Relaxed structures: Cmcm InBr(110) on Pnma MoO3(100)

3 cells of InBr(110) on 6 of MoO3(100), with [1-12] along [001]; the film is strained by −0.6% and −2.1% in the plane and +1.4% along its normal. The learned potential PET-MAD placed the film on the substrate, for up to three pairs of terminations. DFT then relaxed up to 6 Å on each side of the interface, with the rest of the substrate held and the rest of the film rigid, and the same atoms of each slab alone.

The interface (36 Br, 36 In, 36 Mo and 108 O atoms), relaxed in r2SCAN+rVV10:
216
Lattice="0 7.8029 0 -11.0606 0 0 0 0 60.48" pbc="T T F"
O -10.141 0.112 6.972
O -6.455 0.112 6.972
O -2.768 0.112 6.972
O -10.141 4.014 6.972
O -6.455 4.014 6.972
O -2.768 4.014 6.972
Mo -10.141 0.282 8.628
Mo -6.454 0.282 8.628
Mo -2.768 0.282 8.628
Mo -10.141 4.184 8.628
Mo -6.454 4.184 8.628
Mo -2.768 4.184 8.628
O -10.143 2.015 8.844
O -6.456 2.015 8.844
O -2.769 2.015 8.844
O -10.143 5.917 8.844
O -6.456 5.917 8.844
O -2.769 5.917 8.844
O -8.299 3.886 9.169
O -4.612 3.886 9.169
O -0.925 3.886 9.169
O -8.299 7.787 9.169
O -4.612 7.787 9.169
O -0.925 7.787 9.169
O -10.143 0.001 11.006
O -6.456 0.001 11.006
O -2.77 0.001 11.006
O -10.143 3.903 11.006
O -6.456 3.903 11.006
O -2.77 3.903 11.006
O -8.3 1.88 11.306
O -4.614 1.88 11.306
O -0.927 1.88 11.306
O -8.3 5.781 11.306
O -4.614 5.781 11.306
O -0.927 5.781 11.306
Mo -8.297 3.609 11.534
Mo -4.61 3.609 11.534
Mo -0.923 3.609 11.534
Mo -8.297 7.51 11.534
Mo -4.61 7.51 11.534
Mo -0.923 7.51 11.534
O -8.296 3.767 13.198
O -4.609 3.767 13.198
O -0.922 3.767 13.198
O -8.296 7.669 13.198
O -4.609 7.669 13.198
O -0.922 7.669 13.198
O -10.139 1.817 13.793
O -6.452 1.817 13.793
O -2.765 1.817 13.793
O -10.139 5.718 13.793
O -6.452 5.718 13.793
O -2.765 5.718 13.793
Mo -10.139 1.651 15.459
Mo -6.452 1.651 15.459
Mo -2.765 1.651 15.459
Mo -10.139 5.553 15.459
Mo -6.452 5.553 15.459
Mo -2.765 5.553 15.459
O -10.139 3.819 15.681
O -6.452 3.819 15.681
O -2.765 3.819 15.681
O -10.139 7.721 15.681
O -6.452 7.721 15.681
O -2.765 7.721 15.681
O -8.296 1.95 15.99
O -4.609 1.95 15.99
O -0.922 1.95 15.99
O -8.296 5.852 15.99
O -4.609 5.852 15.99
O -0.922 5.852 15.99
O -10.139 1.951 17.81
O -6.452 1.951 17.81
O -2.765 1.951 17.81
O -10.139 5.853 17.81
O -6.452 5.853 17.81
O -2.765 5.853 17.81
O -8.296 0.082 18.118
O -4.609 0.082 18.118
O -0.922 0.082 18.118
O -8.296 3.984 18.118
O -4.609 3.984 18.118
O -0.922 3.984 18.118
Mo -8.296 2.25 18.34
Mo -4.609 2.25 18.34
Mo -0.922 2.25 18.34
Mo -8.296 6.152 18.34
Mo -4.609 6.152 18.34
Mo -0.922 6.152 18.34
O -8.296 2.085 20.007
O -4.609 2.085 20.007
O -0.922 2.085 20.007
O -8.296 5.986 20.007
O -4.609 5.986 20.007
O -0.922 5.986 20.007
O -10.139 0.134 20.601
O -6.452 0.134 20.601
O -2.765 0.134 20.601
O -10.139 4.035 20.601
O -6.452 4.035 20.601
O -2.765 4.035 20.601
Mo -10.142 0.301 22.264
Mo -6.45 0.302 22.263
Mo -2.765 0.299 22.263
Mo -10.138 4.203 22.263
Mo -6.451 4.203 22.264
Mo -2.762 4.202 22.264
O -10.142 2.033 22.483
O -6.456 2.034 22.48
O -2.757 2.031 22.482
O -10.136 5.935 22.479
O -6.446 5.935 22.482
O -2.772 5.934 22.485
O -8.296 0.012 22.802
O -4.606 0.024 22.805
O -0.925 0.002 22.81
O -8.294 3.92 22.807
O -4.608 3.904 22.807
O -0.919 3.924 22.798
O -10.134 3.893 24.624
O -6.45 3.877 24.608
O -2.764 3.876 24.609
O -10.14 7.768 24.593
O -6.453 7.789 24.605
O -2.767 7.785 24.639
O -8.305 1.898 24.935
O -0.911 1.881 24.934
O -4.612 5.792 24.916
O -4.607 1.879 25.016
O -8.281 5.783 25.003
O -0.93 5.79 25.003
Mo -4.602 3.644 25.14
Mo -8.298 7.552 25.136
Mo -0.918 3.64 25.158
Mo -8.293 3.651 25.152
Mo -4.617 7.539 25.158
Mo -0.917 7.552 25.155
O -0.917 3.741 26.831
O -8.278 3.754 26.848
O -4.606 3.875 26.811
O -4.662 7.624 26.846
O -0.867 7.744 26.839
O -8.326 7.77 26.802
In -9.87 1.938 28.654
In -6.364 5.004 28.749
In -2.705 7.651 28.959
Br -4.641 2.499 29.849
Br -0.968 5.182 29.858
Br -8.273 7.558 29.971
Br -8.253 3.581 30.914
Br -0.742 1.068 31.096
Br -4.538 6.235 31.125
In -2.848 3.941 31.834
In -6.545 1.407 31.917
In -10.322 6.44 31.915
In -10.821 3.399 33.019
In -7.165 6.078 33.026
In -3.462 0.87 33.07
Br -5.538 3.765 34.144
Br -1.85 6.375 34.148
Br -9.209 1.172 34.152
Br -1.733 2.321 35.315
Br -9.107 4.922 35.315
Br -5.42 7.523 35.315
In -0.136 0.064 36.365
In -7.51 2.665 36.365
In -3.823 5.266 36.365
In -4.322 2.084 37.264
In -0.635 4.685 37.264
In -8.009 7.286 37.264
Br -10.091 2.43 38.31
Br -6.404 5.031 38.31
Br -2.717 7.632 38.31
Br -6.301 0.963 39.596
Br -2.614 3.564 39.596
Br -9.988 6.165 39.596
In -1.017 1.307 40.645
In -8.39 3.908 40.645
In -4.704 6.509 40.645
In -8.889 0.726 41.545
In -5.202 3.327 41.545
In -1.516 5.928 41.545
Br -3.598 1.072 42.591
Br -10.972 3.673 42.591
Br -7.285 6.274 42.591
Br -7.182 2.206 43.877
Br -3.495 4.806 43.877
Br -10.868 7.407 43.877
In -1.897 2.55 44.926
In -9.271 5.151 44.926
In -5.584 7.752 44.926
In -9.77 1.969 45.826
In -6.083 4.57 45.826
In -2.396 7.171 45.826
Br -4.479 2.314 46.871
Br -0.792 4.915 46.871
Br -8.165 7.516 46.871
Br -0.689 0.847 48.158
Br -8.062 3.448 48.158
Br -4.375 6.049 48.158
In -6.446 1.176 49.074
In -2.759 3.777 49.074
In -10.133 6.378 49.074
In -3.336 0.692 50.357
In -10.71 3.293 50.357
In -7.023 5.894 50.357
Br -9.023 0.907 51.313
Br -5.337 3.508 51.313
Br -1.65 6.109 51.313
Br -1.596 2.128 52.502
Br -8.969 4.729 52.502
Br -5.282 7.33 52.502
In -7.343 2.429 53.394
In -3.656 5.03 53.394
In -11.03 7.631 53.394

The strained slab of Cmcm InBr(110) alone (36 Br and 36 In atoms), relaxed in r2SCAN+rVV10:
72
Lattice="0 7.8029 0 -11.0606 0 0 0 0 38.4" pbc="T T F"
In -9.937 2.18 6.963
In -6.25 4.781 6.963
In -2.563 7.382 6.963
Br -4.609 2.459 7.819
Br -0.922 5.06 7.819
Br -8.295 7.661 7.819
Br -0.846 1.063 9
Br -8.22 3.664 9
Br -4.533 6.265 9
In -6.541 1.286 9.942
In -2.854 3.887 9.942
In -10.228 6.488 9.942
In -3.445 0.817 11.213
In -10.818 3.418 11.213
In -7.131 6.019 11.213
Br -9.206 1.147 12.142
Br -5.519 3.748 12.142
Br -1.832 6.349 12.142
Br -1.737 2.319 13.42
Br -9.111 4.92 13.42
Br -5.424 7.521 13.42
In -0.14 0.062 14.47
In -7.514 2.663 14.47
In -3.827 5.264 14.47
In -4.326 2.082 15.369
In -0.639 4.683 15.369
In -8.013 7.284 15.369
Br -10.095 2.428 16.415
Br -6.408 5.029 16.415
Br -2.721 7.63 16.415
Br -6.305 0.961 17.701
Br -2.618 3.562 17.701
Br -9.992 6.163 17.701
In -1.021 1.305 18.75
In -8.394 3.906 18.75
In -4.707 6.507 18.75
In -8.893 0.724 19.65
In -5.207 3.325 19.65
In -1.52 5.926 19.65
Br -3.602 1.07 20.695
Br -10.976 3.671 20.695
Br -7.289 6.272 20.695
Br -7.186 2.204 21.982
Br -3.499 4.805 21.982
Br -10.873 7.406 21.982
In -1.901 2.548 23.031
In -9.275 5.149 23.031
In -5.588 7.75 23.031
In -9.774 1.967 23.931
In -6.087 4.568 23.931
In -2.4 7.169 23.931
Br -4.483 2.313 24.976
Br -0.796 4.914 24.976
Br -8.169 7.514 24.976
Br -0.693 0.845 26.263
Br -8.066 3.446 26.263
Br -4.38 6.047 26.263
In -6.45 1.174 27.179
In -2.763 3.775 27.179
In -10.136 6.376 27.179
In -3.34 0.691 28.462
In -10.714 3.291 28.462
In -7.027 5.893 28.462
Br -9.027 0.905 29.418
Br -5.34 3.506 29.418
Br -1.654 6.107 29.418
Br -1.6 2.127 30.607
Br -8.973 4.728 30.607
Br -5.287 7.329 30.607
In -7.347 2.428 31.499
In -3.66 5.029 31.499
In -11.034 7.63 31.499

The interface (36 Br, 36 In, 36 Mo and 108 O atoms), relaxed in r2SCAN+rVV10:
216
Lattice="0 7.8029 0 -11.0606 0 0 0 0 60.48" pbc="T T F"
O -10.141 0.112 7.268
O -6.455 0.112 7.268
O -2.768 0.112 7.268
O -10.141 4.014 7.268
O -6.455 4.014 7.268
O -2.768 4.014 7.268
Mo -10.141 0.282 8.924
Mo -6.454 0.282 8.924
Mo -2.768 0.282 8.924
Mo -10.141 4.184 8.924
Mo -6.454 4.184 8.924
Mo -2.768 4.184 8.924
O -10.143 2.015 9.14
O -6.456 2.015 9.14
O -2.769 2.015 9.14
O -10.143 5.917 9.14
O -6.456 5.917 9.14
O -2.769 5.917 9.14
O -8.299 3.886 9.465
O -4.612 3.886 9.465
O -0.925 3.886 9.465
O -8.299 7.787 9.465
O -4.612 7.787 9.465
O -0.925 7.787 9.465
O -10.143 0.001 11.302
O -6.456 0.001 11.302
O -2.77 0.001 11.302
O -10.143 3.903 11.302
O -6.456 3.903 11.302
O -2.77 3.903 11.302
O -8.3 1.88 11.602
O -4.614 1.88 11.602
O -0.927 1.88 11.602
O -8.3 5.781 11.602
O -4.614 5.781 11.602
O -0.927 5.781 11.602
Mo -8.297 3.609 11.83
Mo -4.61 3.609 11.83
Mo -0.923 3.609 11.83
Mo -8.297 7.51 11.83
Mo -4.61 7.51 11.83
Mo -0.923 7.51 11.83
O -8.296 3.767 13.494
O -4.609 3.767 13.494
O -0.922 3.767 13.494
O -8.296 7.669 13.494
O -4.609 7.669 13.494
O -0.922 7.669 13.494
O -10.139 1.817 14.089
O -6.452 1.817 14.089
O -2.765 1.817 14.089
O -10.139 5.718 14.089
O -6.452 5.718 14.089
O -2.765 5.718 14.089
Mo -10.139 1.651 15.755
Mo -6.452 1.651 15.755
Mo -2.765 1.651 15.755
Mo -10.139 5.553 15.755
Mo -6.452 5.553 15.755
Mo -2.765 5.553 15.755
O -10.139 3.819 15.978
O -6.452 3.819 15.978
O -2.765 3.819 15.978
O -10.139 7.721 15.978
O -6.452 7.721 15.978
O -2.765 7.721 15.978
O -8.296 1.95 16.286
O -4.609 1.95 16.286
O -0.922 1.95 16.286
O -8.296 5.852 16.286
O -4.609 5.852 16.286
O -0.922 5.852 16.286
O -10.139 1.951 18.106
O -6.452 1.951 18.106
O -2.765 1.951 18.106
O -10.139 5.853 18.106
O -6.452 5.853 18.106
O -2.765 5.853 18.106
O -8.296 0.082 18.414
O -4.609 0.082 18.414
O -0.922 0.082 18.414
O -8.296 3.984 18.414
O -4.609 3.984 18.414
O -0.922 3.984 18.414
Mo -8.296 2.25 18.637
Mo -4.609 2.25 18.637
Mo -0.922 2.25 18.637
Mo -8.296 6.152 18.637
Mo -4.609 6.152 18.637
Mo -0.922 6.152 18.637
O -8.296 2.085 20.303
O -4.609 2.085 20.303
O -0.922 2.085 20.303
O -8.296 5.986 20.303
O -4.609 5.986 20.303
O -0.922 5.986 20.303
O -10.139 0.134 20.897
O -6.452 0.134 20.897
O -2.765 0.134 20.897
O -10.139 4.035 20.897
O -6.452 4.035 20.897
O -2.765 4.035 20.897
Mo -10.137 0.303 22.56
Mo -6.449 0.297 22.558
Mo -2.764 0.296 22.56
Mo -10.138 4.197 22.559
Mo -6.451 4.198 22.561
Mo -2.766 4.203 22.559
O -10.158 2.038 22.779
O -6.437 2.031 22.773
O -2.755 2.031 22.78
O -10.109 5.931 22.779
O -6.472 5.934 22.783
O -2.771 5.936 22.773
O -4.61 0.011 23.112
O -8.289 0.054 23.109
O -8.301 3.877 23.136
O -4.61 3.921 23.083
O -0.913 3.944 23.112
O -0.919 7.798 23.1
O -10.136 0.001 24.873
O -6.442 3.855 24.861
O -2.786 3.902 24.891
O -2.746 7.763 24.899
O -6.463 0.002 24.986
O -10.13 3.881 24.993
O -8.282 5.794 25.103
O -0.931 1.891 25.178
O -4.587 1.883 25.255
O -4.637 5.776 25.263
O -0.898 5.8 25.342
Mo -0.948 3.636 25.448
Mo -8.276 3.654 25.439
Mo -8.311 7.511 25.446
Mo -4.594 7.535 25.45
Mo -0.91 7.565 25.441
O -8.296 1.894 25.453
Mo -4.614 3.636 25.452
O -0.854 0.022 27.114
O -1.107 3.696 27.114
O -4.666 3.772 27.135
O -8.094 4.054 27.082
O -8.481 7.464 27.129
O -4.477 7.688 27.114
Br -6.488 1.119 28.984
Br -2.601 5.907 28.968
Br -10.051 3.28 29.199
In -8.337 5.538 29.26
In -1.06 0.322 29.799
In -4.789 3.123 29.958
In -5.244 6.353 30.339
In -1.586 3.579 30.51
In -8.93 0.922 30.582
Br -3.735 0.625 31.732
Br -7.401 3.262 31.826
Br -0.065 5.786 31.791
Br -7.265 7.199 32.92
Br -11.01 2.018 32.989
Br -3.691 4.684 32.96
In -5.741 1.684 33.968
In -9.428 4.285 33.968
In -2.054 6.886 33.968
In -2.553 2.265 34.868
In -6.24 4.865 34.868
In -9.927 7.466 34.868
Br -8.322 1.919 35.913
Br -0.949 4.52 35.913
Br -4.636 7.121 35.913
Br -0.846 0.785 37.2
Br -4.532 3.386 37.2
Br -8.219 5.987 37.2
In -6.622 0.441 38.249
In -10.309 3.042 38.249
In -2.935 5.643 38.249
In -3.434 1.022 39.149
In -7.121 3.623 39.149
In -10.808 6.224 39.149
Br -9.203 0.676 40.194
Br -1.829 3.277 40.194
Br -5.516 5.878 40.194
Br -5.413 2.143 41.481
Br -9.1 4.744 41.481
Br -1.726 7.345 41.481
In -0.129 1.799 42.53
In -3.816 4.4 42.53
In -7.503 7.001 42.53
In -8.002 2.38 43.43
In -0.628 4.981 43.43
In -4.315 7.582 43.43
Br -2.71 2.034 44.475
Br -6.397 4.635 44.475
Br -10.084 7.236 44.475
Br -6.294 0.901 45.762
Br -9.981 3.501 45.762
Br -2.607 6.102 45.762
In -1.01 0.556 46.811
In -4.697 3.157 46.811
In -8.383 5.758 46.811
In -8.882 1.137 47.711
In -1.509 3.738 47.711
In -5.196 6.339 47.711
Br -3.611 0.787 48.788
Br -7.298 3.388 48.788
Br -10.985 5.989 48.788
Br -10.944 2.143 50.067
Br -3.57 4.744 50.067
Br -7.257 7.345 50.067
In -5.671 1.769 51.359
In -9.358 4.37 51.359
In -1.984 6.97 51.359
In -2.382 2.52 51.881
In -6.069 5.121 51.881
In -9.756 7.722 51.881
Br -8.248 2.051 53.057
Br -0.874 4.652 53.057
Br -4.561 7.253 53.057

The strained slab of Cmcm InBr(110) alone (36 Br and 36 In atoms), relaxed in r2SCAN+rVV10:
72
Lattice="0 7.8029 0 -11.0606 0 0 0 0 38.4" pbc="T T F"
Br -6.337 0.832 7.042
Br -10.025 3.43 7.038
Br -2.649 6.035 7.042
In -1.144 0.363 8.242
In -4.831 2.962 8.239
In -8.522 5.56 8.232
In -1.558 3.678 8.647
In -5.246 6.277 8.649
In -8.929 1.073 8.653
Br -3.695 0.658 10.004
Br -7.381 3.261 10.003
Br -0.005 5.857 10.004
Br -10.999 2.041 11.21
Br -3.624 4.642 11.21
Br -7.311 7.244 11.208
In -5.737 1.673 12.32
In -9.424 4.274 12.32
In -2.05 6.875 12.32
In -2.55 2.254 13.219
In -6.236 4.855 13.219
In -9.923 7.456 13.219
Br -8.319 1.908 14.265
Br -0.945 4.509 14.265
Br -4.632 7.11 14.265
Br -0.842 0.775 15.551
Br -4.529 3.376 15.551
Br -8.216 5.977 15.551
In -6.618 0.43 16.601
In -10.305 3.031 16.601
In -2.931 5.633 16.601
In -3.43 1.011 17.5
In -7.117 3.612 17.5
In -10.804 6.213 17.5
Br -9.2 0.666 18.546
Br -1.826 3.267 18.546
Br -5.513 5.868 18.546
Br -5.41 2.133 19.832
Br -9.096 4.734 19.832
Br -1.723 7.335 19.832
In -0.125 1.789 20.882
In -3.812 4.39 20.882
In -7.499 6.991 20.882
In -7.998 2.37 21.781
In -0.624 4.971 21.781
In -4.311 7.572 21.781
Br -2.707 2.024 22.827
Br -6.393 4.625 22.827
Br -10.08 7.226 22.827
Br -6.29 0.89 24.113
Br -9.977 3.491 24.113
Br -2.603 6.092 24.113
In -1.006 0.546 25.163
In -4.693 3.147 25.163
In -8.38 5.748 25.163
In -8.879 1.127 26.062
In -1.505 3.728 26.062
In -5.192 6.329 26.062
Br -3.607 0.777 27.139
Br -7.294 3.378 27.139
Br -10.981 5.979 27.139
Br -10.94 2.133 28.419
Br -3.567 4.734 28.419
Br -7.253 7.335 28.419
In -5.668 1.758 29.71
In -9.354 4.359 29.71
In -1.981 6.96 29.71
In -2.378 2.51 30.233
In -6.065 5.111 30.233
In -9.752 7.711 30.233
Br -8.244 2.041 31.409
Br -0.87 4.642 31.409
Br -4.557 7.243 31.409
